Relaxed structures from a DFT study of interstitial O near the interface of amorphous HfO2 on amorphous In3GaZn2O8

They can include metastable forms and reference structures, such as a clean host or a free molecule. Learned potentials proposed many of the starting structures, and made any amorphous part.

A periodic cell (Ga20Hf80In60O321Zn40), relaxed in HSE06:
521
Lattice="11 11 0 -11 11 0 0 0 26.6804" pbc="T T T"
O 4.346 5.788 0.329
In 1.718 9.244 0.269
O 4.337 16.777 0.327
In 1.719 20.241 0.266
O -5.954 11.027 0.529
O 5.041 11.04 0.54
O -7.522 8.285 0.718
O 3.478 8.291 0.72
Ga 0.831 4.077 0.754
Ga 0.831 15.078 0.755
O -0.492 5.395 0.921
O -0.491 16.396 0.918
In -1.359 1.827 0.957
In -1.362 12.825 0.954
O 0.405 7.787 1.121
Zn -5.935 12.883 1.109
Zn 5.063 12.898 1.116
O 0.41 18.784 1.117
O -3.969 5.311 1.43
Zn -4.098 7.398 1.421
Zn 6.902 7.396 1.421
O -3.967 16.31 1.424
O -3.573 9.673 1.468
O 7.429 9.675 1.468
O -2.145 7.358 1.565
O -2.144 18.358 1.563
In -1.392 9.4 1.793
In -1.392 20.402 1.791
O 0.601 2.591 1.913
O 0.696 10.217 1.899
In -9.099 11.944 1.93
In 1.9 11.946 1.935
O 0.599 13.591 1.912
O 0.694 21.216 1.894
O 1.941 5.069 1.964
In -6.15 9.521 1.959
In 4.85 9.524 1.96
O 1.939 16.066 1.972
In 3.659 6.532 2.107
In 3.66 17.528 2.107
Zn -3.786 11.416 2.298
Zn 7.212 11.421 2.295
In -2.104 5.278 2.356
Ga 0.731 6.461 2.403
O -7.442 13.156 2.434
O 3.556 13.159 2.439
Zn -5.065 15.136 2.436
In -2.103 16.276 2.351
Ga 0.732 17.462 2.403
O -1.768 11.415 2.481
O 9.231 11.417 2.482
O -4.554 13.29 2.51
O 6.446 13.294 2.517
Zn 5.942 15.142 2.456
O -1.826 3.216 2.775
O -5.622 7.63 2.757
O 5.379 7.632 2.756
O -1.827 14.215 2.769
O -7.893 10.412 2.919
O 3.108 10.412 2.923
Zn 3.023 3.823 3.272
O 2.115 7.364 3.265
Zn 3.023 14.824 3.28
O 2.116 18.366 3.264
O 4.605 5.042 3.439
O 4.603 16.044 3.449
O -5.238 10.712 3.546
O 5.765 10.713 3.547
O -0.511 5.985 3.658
In 1.521 9.256 3.692
O -0.511 16.982 3.656
In 1.518 20.257 3.688
Zn -6.799 11.846 3.847
Zn 4.205 11.847 3.847
O -0.755 9.105 3.884
O -0.757 20.106 3.88
In 0.001 3.356 4.006
Zn -3.233 13.446 3.968
Zn 7.767 13.449 3.977
In 0.001 14.355 4.001
O -3.111 5.637 4.242
O -3.11 16.636 4.237
O 0.648 1.287 4.309
O 0.65 12.286 4.308
In -1.07 11.122 4.523
In 9.926 11.125 4.522
In -5.244 6.592 4.667
In 5.756 6.588 4.66
In -1.777 7.397 4.675
In -1.781 18.397 4.665
O 1.846 4.001 4.756
O 1.844 14.995 4.764
O -3.734 8.109 4.867
O 7.263 8.107 4.867
O -3.002 11.685 4.941
O 7.995 11.688 4.947
In -4.385 9.947 5.321
In 6.617 9.947 5.322
O -7.548 12.318 5.505
O 3.453 12.32 5.503
O -1.2 3.691 5.641
O -1.205 14.677 5.635
O 3.817 6.91 5.667
O -9.177 9.307 5.734
O 1.829 9.301 5.739
O -3.94 14.102 5.679
O 7.061 14.109 5.687
O 3.813 17.913 5.666
Ga -2.916 15.661 5.849
Ga -2.913 4.666 5.857
In 2.592 5.266 6.221
In 2.593 16.266 6.224
O -6.279 9.712 6.314
O 4.722 9.715 6.314
In -9.489 12.108 6.252
In 1.514 12.114 6.252
O -4.689 16.521 6.347
O -4.685 5.534 6.359
Ga -7.671 8.476 6.503
Ga 3.336 8.472 6.507
O -0.363 11.016 6.528
O 10.627 11.021 6.525
O -1.115 18.915 6.546
O -1.108 7.916 6.555
Ga -6.761 11.406 6.911
Ga 4.243 11.409 6.909
In -3.387 12.431 6.949
Zn -5.5 14.597 6.867
Zn 5.505 14.611 6.879
Zn 0.31 9.158 6.983
In 7.607 12.432 6.958
Zn 0.297 20.163 6.972
O -3.577 10.367 7.2
O 7.414 10.367 7.206
O -5.447 12.572 7.392
O 5.549 12.581 7.394
O -2.192 16.303 7.446
O 3.829 4.262 7.488
O -2.192 5.309 7.456
O 1.012 5.51 7.485
O 3.832 15.276 7.5
O 1.009 16.506 7.481
In -0.431 3.967 7.665
In -0.433 14.963 7.654
O 0.837 2.24 7.913
Ga -1.851 7.039 7.947
O -8.282 11.275 7.908
O 2.723 11.283 7.91
O 0.842 13.242 7.916
Ga -1.861 18.035 7.935
O -1.929 2.311 8.061
O -1.929 13.301 8.067
Zn -4.625 6.063 8.183
O 2.812 8.107 8.237
Zn -4.642 17.05 8.168
O 2.798 19.11 8.23
In -0.703 11.565 8.562
In 10.285 11.574 8.562
O 7.529 7.548 8.732
O -3.457 7.561 8.75
O -4.67 15.076 8.8
O 6.335 15.093 8.807
O 0.475 9.755 8.87
O 0.457 20.762 8.855
Zn 1.473 6.713 8.982
Zn 1.466 17.724 8.97
In 7.018 9.648 9.086
In -3.977 9.659 9.082
O -0.603 7.014 9.303
Zn -8.877 12.917 9.349
Zn 2.142 12.925 9.345
O -0.603 18.015 9.283
Zn -5.585 12.313 9.406
Zn 5.418 12.318 9.408
In 4.303 4.453 9.537
In -8.403 9.77 9.523
In 2.618 9.776 9.524
In 4.315 15.482 9.546
O -5.991 10.382 9.568
O 5.01 10.389 9.575
In -2.981 3.363 9.743
O -1.966 10.033 9.726
O 9.018 10.038 9.731
O -3.718 12.247 9.721
O 7.286 12.263 9.71
In -2.989 14.35 9.743
O -0.975 4.234 9.786
O 5.269 6.407 9.828
O -0.978 15.233 9.774
O -5.709 6.43 9.85
O -7.022 13.443 9.876
O 3.991 13.468 9.878
O 2.663 5.635 10.238
O 2.669 16.678 10.23
Ga -0.5 8.79 10.268
Ga -0.514 19.799 10.252
O -0.593 1.194 10.512
O -0.578 12.185 10.511
O 1.335 8.007 10.694
O -8.694 11.432 10.735
O 2.336 11.45 10.735
O 1.306 19.043 10.696
Ga -1.204 5.902 10.793
Ga -1.215 16.903 10.767
In 6.996 7.042 10.989
In -3.967 7.082 11.012
In 3.778 7.16 11.132
O 1.644 2.944 11.172
O -2.993 5.274 11.175
O -4.342 9.103 11.167
O 6.631 9.06 11.157
In -2.489 11.557 11.233
In 8.501 11.582 11.242
O 1.649 13.976 11.176
O -2.998 16.253 11.163
In 3.802 18.177 11.152
O -1.857 18.655 11.32
O -1.822 7.671 11.369
O -7.436 9.142 11.53
O 3.567 9.13 11.528
Ga -5.847 10.128 11.535
Ga 5.153 10.121 11.545
In -0.392 14.029 11.533
In -0.398 3.021 11.573
O -2.497 2.702 11.76
Zn -10.26 11.379 11.83
Zn 0.771 11.381 11.819
O -2.479 13.69 11.759
In -7.448 12.906 11.911
In 3.59 12.94 11.908
In 2.038 4.759 12.092
O -0.16 9.678 12.068
O -6.944 15.047 12.095
O 4.048 15.099 12.084
In 2.025 15.81 12.071
O -0.134 16.241 12.149
O -0.217 20.686 12.072
O -0.125 5.195 12.159
O -5.578 11.882 12.219
O 5.44 11.878 12.213
O 5.413 6.736 12.547
O -5.563 6.757 12.566
In 1.352 8.299 12.765
In 1.319 19.336 12.766
Zn -2.976 4.197 12.904
Zn -2.953 15.191 12.902
O 8.051 10.698 13.019
O -0.172 1.511 13.149
O 2.627 6.562 13.141
O -2.856 10.753 13.072
O -0.137 12.525 13.134
O 2.614 17.615 13.138
In -1.9 19.8 13.072
In -1.784 8.815 13.163
Ga 4.981 5.076 13.264
Ga 4.977 16.102 13.275
O -8.372 11.999 13.562
O 2.677 12.092 13.567
O -5.8 9.852 13.656
O 5.188 9.859 13.68
O -0.254 7.425 13.825
O -4.598 15.086 13.813
O 6.373 15.077 13.811
O -0.312 18.517 13.844
O 1.248 3.906 13.934
O 1.249 15.012 13.939
Zn 5.859 8.05 13.987
Zn -5.096 8.065 13.993
O 7.724 7.744 14.107
O -3.23 7.797 14.137
Hf -4.676 11.432 14.222
Hf 6.355 11.413 14.208
Zn -7.625 10.359 14.335
O -1.821 4.576 14.411
Hf -0.029 5.53 14.361
Zn 3.336 10.403 14.363
O -1.777 15.549 14.408
Hf -0.049 16.617 14.357
Zn -1.372 11.805 14.497
O 2.275 8.738 14.611
Hf 1.213 13.137 14.627
O 2.226 19.771 14.64
Hf 1.198 2.014 14.681
Zn 9.785 11.747 14.685
O 4.315 5.282 14.994
O 4.301 16.298 15.003
O -5.796 12.933 15.109
O 5.206 12.913 15.115
O 0.939 11.007 15.234
Hf 3.127 6.976 15.319
O -0.256 10.188 15.279
Hf 3.134 18.009 15.332
O -10.517 10.955 15.387
O -3.004 11.537 15.41
O 8.076 11.479 15.377
Zn -2.714 6.719 15.587
O -0.557 13.347 15.626
Zn -2.731 17.728 15.592
O -0.549 2.455 15.656
O -6.105 7.973 15.668
O 4.887 7.951 15.687
O 1.488 5.876 15.805
Hf -5.183 14.912 15.789
Hf 5.797 14.889 15.786
O 1.469 16.946 15.796
O -0.996 5.932 16.238
O -5.192 10.745 16.172
O 5.897 10.76 16.201
O -8.54 13.372 16.233
O 2.453 13.355 16.224
O -1.004 16.949 16.236
O 3.168 10.645 16.342
O -7.903 10.721 16.288
Hf -1.76 3.855 16.436
O -4.057 5.444 16.385
O 7.463 13.811 16.408
O -3.512 13.854 16.422
Hf -1.702 14.833 16.425
O -4.092 16.489 16.394
Hf 1.34 9.627 16.702
Hf -9.642 9.742 16.675
Hf -6.672 12.208 16.85
Hf 4.328 12.174 16.851
O -3.369 7.927 17.089
O 7.633 7.952 17.076
O 2.416 7.835 17.212
Hf -5.196 8.935 17.208
Hf 5.795 8.929 17.207
Hf 7.773 11.911 17.311
Hf -3.218 11.95 17.337
O 2.478 18.834 17.255
O -6.352 14.398 17.351
O 4.616 14.411 17.355
O -0.212 19.29 17.383
O -0.239 8.237 17.463
O 0.136 4.116 17.601
Hf 0.622 6.374 17.627
O 0.165 15.101 17.561
Hf 0.65 17.423 17.631
O -1.57 10.698 17.723
O 9.466 10.692 17.665
Hf 2.022 3.317 17.91
Hf 2.053 14.312 17.905
O -1.757 2.088 18.239
O -2.359 4.672 18.218
O -1.725 13.11 18.219
O -2.341 15.673 18.188
O -5.063 12.276 18.32
O 5.938 12.273 18.33
Hf -3.923 6.023 18.352
O -5.707 7.389 18.432
Hf -1.98 8.809 18.383
Hf -3.909 17.019 18.356
Hf -1.964 19.819 18.35
O 5.311 7.394 18.457
O -6.52 9.9 18.531
O -3.81 10.02 18.528
O 7.221 10.031 18.54
O 1.257 10.647 18.456
O -9.72 10.679 18.474
O 4.509 9.895 18.562
O 2.18 5.186 18.709
O -7.641 12.889 18.683
O 3.368 12.866 18.676
O 2.181 16.191 18.702
O 0.896 2.143 19.125
O 0.916 13.138 19.122
Hf -0.519 0.577 19.226
Hf -0.51 11.576 19.232
O -5.004 15.798 19.33
O 5.982 15.803 19.33
Hf -0.946 3.685 19.435
Hf -7.383 8.154 19.393
Hf 5.238 13.994 19.449
Hf -0.933 14.697 19.421
O -0.302 5.889 19.517
O -2.666 7.184 19.521
Hf 3.672 8.162 19.476
Hf -5.762 13.995 19.451
O -0.304 16.878 19.495
O -2.643 18.195 19.503
O 1.559 7.743 19.8
O 1.508 18.733 19.751
O -0.988 9.487 20.032
Hf -5.112 10.695 20.038
Hf 5.899 10.715 20.038
O -0.985 20.504 20.002
Hf -8.507 11.682 20.093
Hf 2.494 11.688 20.101
O -4.17 13.432 20.507
O 6.82 13.435 20.521
Hf 1.544 5.792 20.638
Hf 1.537 16.792 20.629
O -1.169 1.952 20.702
O -2.282 4.503 20.735
O 3.657 6.533 20.671
O -8.286 9.724 20.75
O -6.489 12.04 20.728
O 4.511 12.045 20.737
O -1.166 12.963 20.692
O -2.285 15.508 20.714
O 3.627 17.566 20.657
O 2.724 9.747 20.781
O -5.936 9.028 20.909
O 5.067 9.028 20.936
O 0.49 4.001 21.036
O -10.365 11.199 21.002
O 0.633 11.201 21.003
O 0.49 15.004 21.032
Hf -1.689 6.343 21.147
Hf -1.691 17.345 21.137
Hf 0.714 9.085 21.206
O -6.687 14.689 21.166
O 4.296 14.694 21.15
Hf 0.707 20.086 21.192
O -3.683 10.631 21.389
O 7.31 10.636 21.404
O -8.697 12.932 21.72
O 2.298 12.934 21.725
O 0.117 6.987 21.891
O 0.113 17.989 21.874
Hf -3.507 14.487 21.986
Hf 7.487 14.491 21.999
Hf 0.32 2.158 22.076
O -2.943 7.609 22.111
Hf 0.313 13.161 22.078
O -2.947 18.609 22.103
Hf 4.396 16.498 22.228
Hf 4.401 5.489 22.258
O -4.587 5.213 22.392
O -4.58 16.21 22.396
O 2.262 5.639 22.542
O 2.26 16.641 22.532
Hf -7.098 9.142 22.601
Hf 3.9 9.161 22.635
Hf -2.778 9.523 22.666
Hf 8.217 9.522 22.671
Hf -6.844 13.146 22.658
Hf 4.154 13.16 22.66
O 1.969 8.571 22.844
O -0.763 9.403 22.812
O 1.964 19.567 22.824
O -0.767 20.405 22.8
O -2.139 5.361 23.081
O -6.788 11.036 23.123
O 4.21 11.057 23.139
O -2.131 16.361 23.069
O -2.107 2.619 23.281
O -6.203 7.375 23.273
O 4.793 7.383 23.289
O -4.8 13.36 23.253
O 6.194 13.366 23.266
O -2.098 13.619 23.268
O 4.04 15.059 23.636
O 0.601 0.683 23.72
O 4.038 4.042 23.653
O 0.599 11.688 23.724
O 0.424 3.253 23.818
Hf -3.728 6.588 23.805
Hf 1.352 6.868 23.826
O 0.426 14.26 23.817
Hf -3.721 17.583 23.803
Hf 1.356 17.869 23.82
O -2.376 10.915 24.247
O -3.711 8.649 24.266
O 7.294 8.642 24.27
O 8.623 10.912 24.253
Hf -1.281 4.218 24.555
O -7.791 12.82 24.563
O 3.212 12.845 24.573
Hf -1.281 15.222 24.551
Hf -0.48 10.255 24.695
Hf -3.456 12.702 24.665
Hf 7.541 12.705 24.676
Hf -0.479 21.254 24.689
O -7.249 9.206 24.849
O -0.06 5.914 24.914
O 3.758 9.222 24.862
O -4.859 11.2 24.941
O 6.144 11.197 24.95
O -0.058 16.917 24.908
O -5.236 5.81 25.006
O 5.765 5.811 25.002
O 2.816 6.314 25.05
O 2.815 17.312 25.043
O 0.594 8.512 25.249
O 0.596 19.512 25.242
Hf 1.172 1.907 25.257
Hf -6.868 11.12 25.268
Hf 4.135 11.141 25.282
Hf 1.169 12.913 25.26
O -2.962 3.511 25.486
O -2.576 6.251 25.483
O -2.966 14.51 25.47
O -2.569 17.239 25.478
Hf 3.848 4.349 25.616
Hf -6.505 7.397 25.592
Hf 4.499 7.402 25.592
Hf 3.849 15.341 25.604
Hf -3.698 9.9 26.075
Hf 7.309 9.898 26.076
O -0.147 0.579 26.192
O -0.404 3.128 26.21
O -1.695 9.158 26.219
O -0.148 11.583 26.196
O -0.408 14.131 26.208
O -1.691 20.155 26.218
O 2.163 3.516 26.281
Zn -4.24 4.688 26.309
O 2.16 14.524 26.281
Zn -4.237 15.686 26.304
Hf -0.968 7.116 26.366
O -5.736 14.202 26.418
O 5.267 14.192 26.402
Hf -0.963 18.116 26.363
O -8.618 11.294 26.509
O 2.378 11.302 26.51
O -4.951 8.31 26.554
O 6.051 8.314 26.556
O -3.042 11.97 26.623
O 7.961 11.969 26.63
